Relaxed structures from a DFT study of Fe on Co's site at the prismatic ⟨a⟩ edge dislocation in Co (P63/mmc)

They can include metastable forms and reference structures, such as a clean host or a free molecule. Learned potentials proposed many of the starting structures, and made any amorphous part.

The host alone in the dipole's cell (Co648, net moment 1072.9 μB), relaxed in RPBE:
648
Lattice="34.2018 0 0 1.196 26.1624 0 0 0 8.156" pbc="T T T"
Co 23.13 1.136 0.001
Co 25.723 1.114 0.001
Co 20.522 1.218 0.001
Co 28.325 1.156 0.001
Co 30.947 1.248 0.001
Co 17.907 1.325 0.001
Co 15.282 1.448 0.001
Co 33.582 1.363 0.001
Co 2.027 1.49 0.001
Co 4.681 1.609 0.001
Co 12.645 1.569 0.001
Co 7.336 1.68 0.001
Co 10.004 1.653 0.001
Co 21.863 3.33 0
Co 24.433 3.286 0
Co 27.002 3.29 0
Co 29.583 3.343 0
Co 19.279 3.416 0.001
Co 32.184 3.433 0
Co 0.604 3.548 0
Co 16.681 3.523 0.001
Co 14.055 3.643 0.001
Co 3.256 3.677 0
Co 5.948 3.788 0.001
Co 8.689 3.794 0.001
Co 11.393 3.764 0.001
Co 20.625 5.539 0.001
Co 23.17 5.476 0
Co 25.712 5.454 0
Co 28.257 5.478 0
Co 30.814 5.542 0
Co 18.069 5.632 0.001
Co 33.387 5.639 0
Co 15.489 5.74 0.001
Co 1.791 5.756 0
Co 4.462 5.893 0
Co 12.86 5.859 0.001
Co 7.307 5.96 0.001
Co 10.089 5.976 0.001
Co 24.451 7.643 0
Co 26.96 7.641 0
Co 21.945 7.691 0
Co 29.47 7.686 0
Co 19.448 7.778 0.001
Co 31.973 7.774 0
Co 16.964 7.889 0.001
Co 34.456 7.896 0
Co 14.511 8.026 0.001
Co 2.693 8.055 0.001
Co 12.108 8.194 0.001
Co 5.075 8.252 0.001
Co 7.418 8.374 0.002
Co 9.756 8.363 0.001
Co 25.698 9.824 0
Co 28.177 9.848 0
Co 20.754 9.941 0.001
Co 23.222 9.857 0
Co 30.647 9.928 0
Co 18.301 10.056 0.001
Co 33.101 10.05 0
Co 1.332 10.203 0.001
Co 15.864 10.191 0.001
Co 13.442 10.341 0.001
Co 3.75 10.373 0.001
Co 6.172 10.517 0.001
Co 11.025 10.488 0.001
Co 8.597 10.565 0.001
Co 24.464 12.03 0
Co 26.92 12.021 0
Co 22.016 12.106 0
Co 29.372 12.085 0
Co 19.578 12.227 0.001
Co 31.811 12.207 0
Co 17.148 12.363 0.001
Co 34.24 12.359 0.001
Co 2.466 12.514 0.001
Co 14.72 12.501 0.001
Co 4.905 12.645 0.001
Co 12.286 12.629 0.001
Co 7.365 12.718 0.001
Co 9.833 12.71 0.001
Co 25.688 14.207 0
Co 28.122 14.243 0
Co 23.255 14.271 0
Co 20.83 14.396 0.001
Co 30.55 14.362 0
Co 18.404 14.535 0.001
Co 32.974 14.515 0.001
Co 1.202 14.666 0.001
Co 15.973 14.668 0.001
Co 3.648 14.792 0.001
Co 13.531 14.786 0.001
Co 6.113 14.875 0.001
Co 8.594 14.902 0.001
Co 11.071 14.87 0.001
Co 24.494 16.427 0
Co 26.885 16.403 0
Co 29.283 16.504 0
Co 22.092 16.554 0.001
Co 19.679 16.699 0.001
Co 31.691 16.664 0.001
Co 17.246 16.83 0.001
Co 34.118 16.813 0.001
Co 2.369 16.936 0.001
Co 14.794 16.941 0.001
Co 4.845 17.025 0.001
Co 12.322 17.026 0.001
Co 7.337 17.072 0.001
Co 9.833 17.073 0.001
Co 23.39 18.73 0.001
Co 25.705 18.686 0
Co 28.006 18.699 0
Co 30.348 18.811 0.001
Co 21.021 18.855 0.001
Co 32.76 18.947 0.001
Co 18.587 18.973 0.001
Co 1.031 19.063 0.001
Co 16.109 19.08 0.001
Co 3.535 19.158 0.001
Co 6.054 19.223 0.001
Co 8.577 19.249 0.001
Co 11.097 19.23 0.001
Co 13.61 19.17 0.001
Co 22.736 20.983 0.001
Co 25.505 20.987 0.001
Co 28.481 20.964 0.001
Co 31.164 21.04 0.001
Co 20.099 21.076 0.001
Co 33.781 21.149 0.001
Co 17.513 21.183 0.001
Co 2.163 21.256 0.001
Co 4.732 21.345 0.001
Co 14.95 21.284 0.001
Co 7.291 21.399 0.001
Co 9.845 21.406 0.001
Co 12.396 21.365 0.001
Co 24.211 23.031 0.001
Co 26.965 22.966 0.001
Co 21.553 23.127 0.001
Co 29.679 23.074 0.001
Co 18.925 23.247 0.001
Co 32.335 23.192 0.001
Co 34.966 23.316 0.001
Co 3.377 23.429 0.001
Co 16.318 23.367 0.001
Co 5.975 23.518 0.001
Co 11.141 23.543 0.001
Co 13.726 23.47 0.001
Co 8.561 23.56 0.001
Co 25.616 25.118 0.001
Co 28.251 25.14 0.001
Co 22.968 25.198 0.001
Co 30.9 25.237 0.001
Co 20.338 25.302 0.001
Co 17.71 25.425 0.001
Co 33.546 25.355 0.001
Co 1.986 25.481 0.001
Co 15.088 25.548 0.001
Co 4.62 25.599 0.001
Co 12.473 25.647 0.001
Co 7.243 25.684 0.001
Co 9.857 25.706 0.001
Co 21.805 0.52 2.04
Co 24.421 0.459 2.04
Co 27.034 0.478 2.04
Co 19.189 0.621 2.04
Co 29.657 0.562 2.04
Co 16.566 0.744 2.04
Co 32.291 0.679 2.04
Co 0.731 0.806 2.04
Co 3.376 0.924 2.04
Co 13.939 0.867 2.04
Co 6.025 1.021 2.04
Co 8.662 1.047 2.04
Co 11.309 0.97 2.04
Co 23.138 2.623 2.039
Co 25.718 2.604 2.039
Co 28.303 2.644 2.04
Co 20.552 2.698 2.039
Co 30.901 2.732 2.04
Co 17.959 2.802 2.04
Co 33.513 2.845 2.04
Co 15.352 2.922 2.04
Co 1.942 2.969 2.04
Co 12.724 3.042 2.04
Co 4.597 3.087 2.04
Co 10.064 3.137 2.04
Co 7.308 3.195 2.04
Co 21.883 4.802 2.039
Co 24.435 4.759 2.039
Co 26.988 4.764 2.039
Co 29.547 4.817 2.039
Co 19.329 4.883 2.04
Co 32.116 4.904 2.039
Co 0.498 5.011 2.039
Co 16.766 4.986 2.04
Co 3.113 5.12 2.039
Co 14.178 5.092 2.04
Co 5.794 5.2 2.04
Co 8.76 5.176 2.04
Co 11.54 5.184 2.04
Co 23.183 6.936 2.039
Co 25.704 6.915 2.039
Co 28.226 6.939 2.039
Co 20.671 6.997 2.039
Co 30.746 7.003 2.039
Co 18.172 7.089 2.04
Co 33.251 7.098 2.039
Co 1.523 7.213 2.04
Co 15.695 7.195 2.04
Co 3.937 7.349 2.04
Co 13.263 7.314 2.04
Co 10.896 7.438 2.04
Co 6.281 7.463 2.041
Co 8.582 7.479 2.041
Co 21.96 9.141 2.039
Co 24.448 9.093 2.039
Co 26.944 9.091 2.039
Co 29.437 9.137 2.039
Co 19.488 9.227 2.04
Co 31.913 9.225 2.039
Co 17.037 9.339 2.04
Co 34.367 9.346 2.04
Co 2.593 9.495 2.04
Co 14.605 9.47 2.04
Co 12.192 9.616 2.04
Co 5.001 9.655 2.04
Co 9.791 9.741 2.04
Co 7.399 9.761 2.041
Co 23.212 11.297 2.039
Co 25.688 11.263 2.039
Co 28.168 11.288 2.039
Co 20.752 11.383 2.04
Co 30.635 11.369 2.039
Co 18.31 11.501 2.04
Co 33.081 11.494 2.04
Co 1.31 11.643 2.04
Co 15.879 11.634 2.04
Co 3.734 11.798 2.04
Co 13.454 11.774 2.04
Co 6.161 11.918 2.04
Co 11.028 11.897 2.04
Co 8.596 11.958 2.04
Co 26.917 13.445 2.039
Co 21.997 13.539 2.039
Co 24.45 13.456 2.039
Co 29.377 13.516 2.039
Co 31.818 13.645 2.04
Co 19.563 13.668 2.04
Co 17.136 13.806 2.04
Co 34.245 13.8 2.04
Co 14.705 13.942 2.04
Co 2.472 13.953 2.04
Co 4.911 14.076 2.04
Co 7.362 14.143 2.04
Co 9.819 14.136 2.04
Co 12.267 14.062 2.04
Co 25.686 15.6 2.039
Co 28.111 15.645 2.039
Co 23.258 15.681 2.039
Co 20.841 15.829 2.04
Co 30.534 15.785 2.039
Co 18.419 15.979 2.04
Co 32.951 15.956 2.04
Co 1.182 16.109 2.04
Co 15.982 16.113 2.04
Co 3.635 16.233 2.04
Co 13.528 16.228 2.04
Co 6.105 16.314 2.04
Co 8.584 16.34 2.04
Co 11.061 16.309 2.04
Co 24.53 17.805 2.039
Co 26.868 17.79 2.039
Co 29.211 17.906 2.039
Co 22.177 17.977 2.04
Co 19.772 18.144 2.04
Co 31.591 18.103 2.04
Co 17.318 18.28 2.04
Co 34.028 18.263 2.04
Co 2.308 18.386 2.04
Co 14.834 18.391 2.04
Co 4.81 18.476 2.04
Co 7.32 18.523 2.04
Co 9.83 18.523 2.04
Co 12.336 18.476 2.04
Co 24.181 20.19 2.04
Co 26.966 20.205 2.04
Co 21.415 20.31 2.04
Co 29.811 20.267 2.04
Co 18.788 20.429 2.04
Co 32.486 20.404 2.04
Co 16.21 20.537 2.04
Co 35.093 20.522 2.04
Co 3.465 20.619 2.04
Co 13.654 20.628 2.04
Co 6.022 20.685 2.04
Co 8.568 20.71 2.04
Co 11.11 20.69 2.04
Co 22.882 22.404 2.04
Co 25.585 22.37 2.04
Co 28.327 22.375 2.04
Co 20.221 22.526 2.04
Co 31.02 22.483 2.04
Co 17.597 22.646 2.04
Co 33.673 22.612 2.04
Co 2.094 22.728 2.04
Co 4.695 22.819 2.04
Co 12.416 22.836 2.04
Co 14.999 22.752 2.04
Co 7.276 22.873 2.04
Co 9.846 22.879 2.04
Co 24.272 24.513 2.04
Co 26.94 24.483 2.04
Co 21.631 24.6 2.04
Co 29.596 24.553 2.04
Co 18.995 24.722 2.04
Co 32.25 24.67 2.04
Co 16.37 24.844 2.04
Co 34.896 24.797 2.04
Co 3.33 24.913 2.04
Co 5.952 25.006 2.04
Co 8.555 25.05 2.04
Co 11.148 25.03 2.04
Co 13.756 24.95 2.04
Co 23.13 1.136 4.079
Co 25.723 1.114 4.079
Co 20.522 1.218 4.079
Co 28.325 1.156 4.079
Co 30.947 1.248 4.079
Co 17.907 1.325 4.079
Co 15.282 1.448 4.079
Co 33.582 1.363 4.079
Co 2.027 1.49 4.079
Co 4.681 1.609 4.079
Co 12.645 1.569 4.079
Co 7.336 1.68 4.079
Co 10.004 1.653 4.079
Co 21.863 3.33 4.079
Co 24.433 3.286 4.079
Co 27.002 3.29 4.079
Co 29.583 3.343 4.079
Co 19.279 3.416 4.079
Co 32.184 3.433 4.079
Co 0.604 3.548 4.078
Co 16.681 3.523 4.079
Co 14.055 3.643 4.079
Co 3.256 3.677 4.079
Co 5.948 3.788 4.079
Co 8.689 3.794 4.079
Co 11.393 3.764 4.079
Co 20.625 5.539 4.079
Co 23.17 5.476 4.079
Co 25.712 5.454 4.078
Co 28.257 5.478 4.078
Co 30.814 5.542 4.078
Co 18.069 5.632 4.079
Co 33.387 5.639 4.078
Co 15.489 5.74 4.079
Co 1.791 5.756 4.078
Co 4.462 5.893 4.078
Co 12.86 5.859 4.079
Co 7.307 5.96 4.079
Co 10.089 5.976 4.079
Co 24.451 7.643 4.078
Co 26.96 7.641 4.078
Co 21.945 7.691 4.079
Co 29.47 7.686 4.078
Co 19.448 7.778 4.079
Co 31.973 7.774 4.078
Co 16.964 7.889 4.079
Co 34.456 7.897 4.079
Co 14.511 8.026 4.079
Co 2.693 8.055 4.079
Co 12.108 8.194 4.079
Co 5.075 8.252 4.079
Co 7.418 8.374 4.08
Co 9.756 8.363 4.079
Co 25.698 9.824 4.078
Co 28.177 9.848 4.078
Co 20.754 9.941 4.079
Co 23.222 9.857 4.078
Co 30.647 9.928 4.078
Co 18.301 10.056 4.079
Co 33.101 10.05 4.079
Co 1.332 10.203 4.079
Co 15.864 10.191 4.079
Co 13.442 10.341 4.079
Co 3.75 10.373 4.079
Co 6.172 10.517 4.079
Co 11.025 10.488 4.079
Co 8.597 10.565 4.079
Co 24.464 12.03 4.078
Co 26.92 12.021 4.078
Co 22.016 12.106 4.079
Co 29.372 12.085 4.078
Co 19.578 12.227 4.079
Co 31.811 12.207 4.079
Co 17.148 12.363 4.079
Co 34.24 12.359 4.079
Co 2.466 12.514 4.079
Co 14.72 12.501 4.079
Co 4.905 12.645 4.079
Co 12.286 12.629 4.079
Co 7.365 12.718 4.079
Co 9.833 12.71 4.079
Co 25.688 14.207 4.078
Co 28.122 14.243 4.078
Co 23.255 14.271 4.078
Co 20.83 14.396 4.079
Co 30.55 14.362 4.078
Co 18.404 14.535 4.079
Co 32.974 14.515 4.079
Co 1.202 14.666 4.079
Co 15.973 14.668 4.079
Co 3.648 14.792 4.079
Co 13.531 14.786 4.079
Co 6.113 14.875 4.079
Co 8.594 14.902 4.079
Co 11.071 14.87 4.079
Co 24.494 16.427 4.078
Co 26.885 16.403 4.078
Co 29.283 16.504 4.078
Co 22.092 16.554 4.079
Co 19.679 16.699 4.079
Co 31.691 16.664 4.079
Co 17.246 16.83 4.079
Co 34.118 16.813 4.079
Co 2.369 16.936 4.079
Co 14.794 16.941 4.079
Co 4.845 17.025 4.079
Co 12.322 17.026 4.079
Co 7.337 17.072 4.079
Co 9.833 17.073 4.079
Co 23.39 18.73 4.079
Co 25.705 18.686 4.078
Co 28.006 18.699 4.078
Co 30.348 18.811 4.079
Co 21.021 18.855 4.079
Co 32.76 18.947 4.079
Co 18.587 18.973 4.079
Co 1.031 19.063 4.079
Co 16.109 19.08 4.079
Co 3.535 19.158 4.079
Co 6.054 19.223 4.079
Co 8.577 19.249 4.079
Co 11.097 19.23 4.079
Co 13.61 19.17 4.079
Co 22.736 20.983 4.079
Co 25.505 20.987 4.079
Co 28.481 20.964 4.079
Co 31.164 21.04 4.079
Co 20.099 21.076 4.079
Co 33.781 21.149 4.079
Co 17.513 21.183 4.079
Co 2.163 21.256 4.079
Co 4.732 21.345 4.079
Co 14.95 21.284 4.079
Co 7.291 21.399 4.079
Co 9.845 21.406 4.079
Co 12.396 21.365 4.079
Co 24.211 23.031 4.079
Co 26.965 22.966 4.079
Co 21.553 23.127 4.079
Co 29.679 23.074 4.079
Co 18.925 23.247 4.079
Co 32.335 23.192 4.079
Co 34.966 23.316 4.079
Co 3.377 23.429 4.079
Co 16.318 23.367 4.079
Co 5.975 23.518 4.079
Co 11.141 23.543 4.079
Co 13.726 23.47 4.079
Co 8.561 23.56 4.079
Co 25.616 25.118 4.079
Co 28.251 25.14 4.079
Co 22.968 25.198 4.079
Co 30.9 25.237 4.079
Co 20.338 25.302 4.079
Co 17.71 25.425 4.079
Co 33.546 25.355 4.079
Co 1.986 25.481 4.079
Co 15.088 25.548 4.079
Co 4.62 25.599 4.079
Co 12.473 25.647 4.079
Co 7.243 25.684 4.079
Co 9.857 25.706 4.079
Co 21.805 0.52 6.118
Co 24.421 0.459 6.118
Co 27.034 0.478 6.118
Co 19.189 0.621 6.118
Co 29.657 0.562 6.118
Co 16.566 0.744 6.118
Co 32.291 0.679 6.118
Co 0.731 0.806 6.118
Co 3.376 0.924 6.118
Co 13.939 0.867 6.118
Co 6.025 1.021 6.118
Co 8.662 1.047 6.118
Co 11.309 0.97 6.118
Co 23.138 2.623 6.117
Co 25.718 2.604 6.117
Co 28.303 2.644 6.118
Co 20.552 2.698 6.117
Co 30.901 2.732 6.118
Co 17.959 2.802 6.118
Co 33.513 2.845 6.118
Co 15.352 2.922 6.118
Co 1.942 2.969 6.118
Co 12.724 3.042 6.118
Co 4.597 3.087 6.118
Co 10.064 3.137 6.118
Co 7.308 3.195 6.118
Co 21.883 4.802 6.117
Co 24.435 4.759 6.117
Co 26.988 4.764 6.117
Co 29.547 4.817 6.117
Co 19.329 4.883 6.117
Co 32.116 4.904 6.117
Co 0.498 5.011 6.117
Co 16.766 4.986 6.118
Co 3.113 5.12 6.117
Co 14.178 5.092 6.118
Co 5.794 5.2 6.118
Co 8.76 5.176 6.118
Co 11.54 5.184 6.118
Co 23.183 6.936 6.117
Co 25.704 6.915 6.117
Co 28.226 6.939 6.117
Co 20.671 6.997 6.117
Co 30.746 7.003 6.117
Co 18.172 7.089 6.118
Co 33.251 7.098 6.117
Co 1.523 7.213 6.118
Co 15.695 7.195 6.118
Co 3.937 7.349 6.118
Co 13.263 7.314 6.118
Co 10.896 7.438 6.118
Co 6.281 7.463 6.118
Co 8.582 7.479 6.119
Co 21.96 9.141 6.117
Co 24.448 9.093 6.117
Co 26.944 9.091 6.117
Co 29.437 9.137 6.117
Co 19.488 9.227 6.118
Co 31.913 9.225 6.117
Co 17.037 9.339 6.118
Co 34.367 9.346 6.118
Co 2.593 9.495 6.118
Co 14.605 9.47 6.118
Co 12.192 9.616 6.118
Co 5.001 9.655 6.118
Co 9.791 9.741 6.118
Co 7.399 9.761 6.118
Co 23.212 11.297 6.117
Co 25.688 11.263 6.117
Co 28.168 11.288 6.117
Co 20.752 11.383 6.118
Co 30.635 11.369 6.117
Co 18.31 11.501 6.118
Co 33.081 11.494 6.118
Co 1.31 11.643 6.118
Co 15.879 11.634 6.118
Co 3.734 11.798 6.118
Co 13.454 11.774 6.118
Co 6.161 11.918 6.118
Co 11.028 11.897 6.118
Co 8.596 11.958 6.118
Co 26.917 13.445 6.117
Co 21.997 13.539 6.117
Co 24.45 13.456 6.117
Co 29.377 13.516 6.117
Co 31.818 13.645 6.118
Co 19.563 13.668 6.118
Co 17.136 13.806 6.118
Co 34.245 13.8 6.118
Co 14.705 13.942 6.118
Co 2.472 13.953 6.118
Co 4.911 14.076 6.118
Co 7.362 14.143 6.118
Co 9.819 14.136 6.118
Co 12.267 14.062 6.118
Co 25.686 15.6 6.117
Co 28.111 15.645 6.117
Co 23.258 15.681 6.117
Co 20.841 15.829 6.118
Co 30.534 15.785 6.117
Co 18.419 15.979 6.118
Co 32.951 15.956 6.118
Co 1.182 16.109 6.118
Co 15.982 16.113 6.118
Co 3.635 16.233 6.118
Co 13.528 16.228 6.118
Co 6.105 16.314 6.118
Co 8.584 16.34 6.118
Co 11.061 16.309 6.118
Co 24.53 17.805 6.117
Co 26.868 17.79 6.117
Co 29.211 17.906 6.117
Co 22.177 17.977 6.118
Co 19.772 18.144 6.118
Co 31.591 18.103 6.118
Co 17.318 18.28 6.118
Co 34.028 18.263 6.118
Co 2.308 18.386 6.118
Co 14.834 18.391 6.118
Co 4.81 18.476 6.118
Co 7.32 18.523 6.118
Co 9.83 18.523 6.118
Co 12.336 18.476 6.118
Co 24.181 20.19 6.118
Co 26.966 20.205 6.118
Co 21.415 20.31 6.118
Co 29.811 20.267 6.118
Co 18.788 20.429 6.118
Co 32.486 20.404 6.118
Co 16.21 20.537 6.118
Co 35.093 20.522 6.118
Co 3.465 20.619 6.118
Co 13.654 20.628 6.118
Co 6.022 20.685 6.118
Co 8.568 20.71 6.118
Co 11.11 20.69 6.118
Co 22.882 22.404 6.118
Co 25.585 22.37 6.118
Co 28.327 22.375 6.118
Co 20.221 22.526 6.118
Co 31.02 22.483 6.118
Co 17.597 22.646 6.118
Co 33.673 22.612 6.118
Co 2.094 22.728 6.118
Co 4.695 22.819 6.118
Co 12.416 22.836 6.118
Co 14.999 22.752 6.118
Co 7.276 22.873 6.118
Co 9.846 22.879 6.118
Co 24.272 24.513 6.118
Co 26.94 24.483 6.118
Co 21.631 24.6 6.118
Co 29.596 24.553 6.118
Co 18.995 24.722 6.118
Co 32.25 24.67 6.118
Co 16.37 24.844 6.118
Co 34.896 24.797 6.118
Co 3.33 24.913 6.118
Co 5.952 25.006 6.118
Co 8.555 25.05 6.118
Co 11.148 25.03 6.118
Co 13.756 24.95 6.118
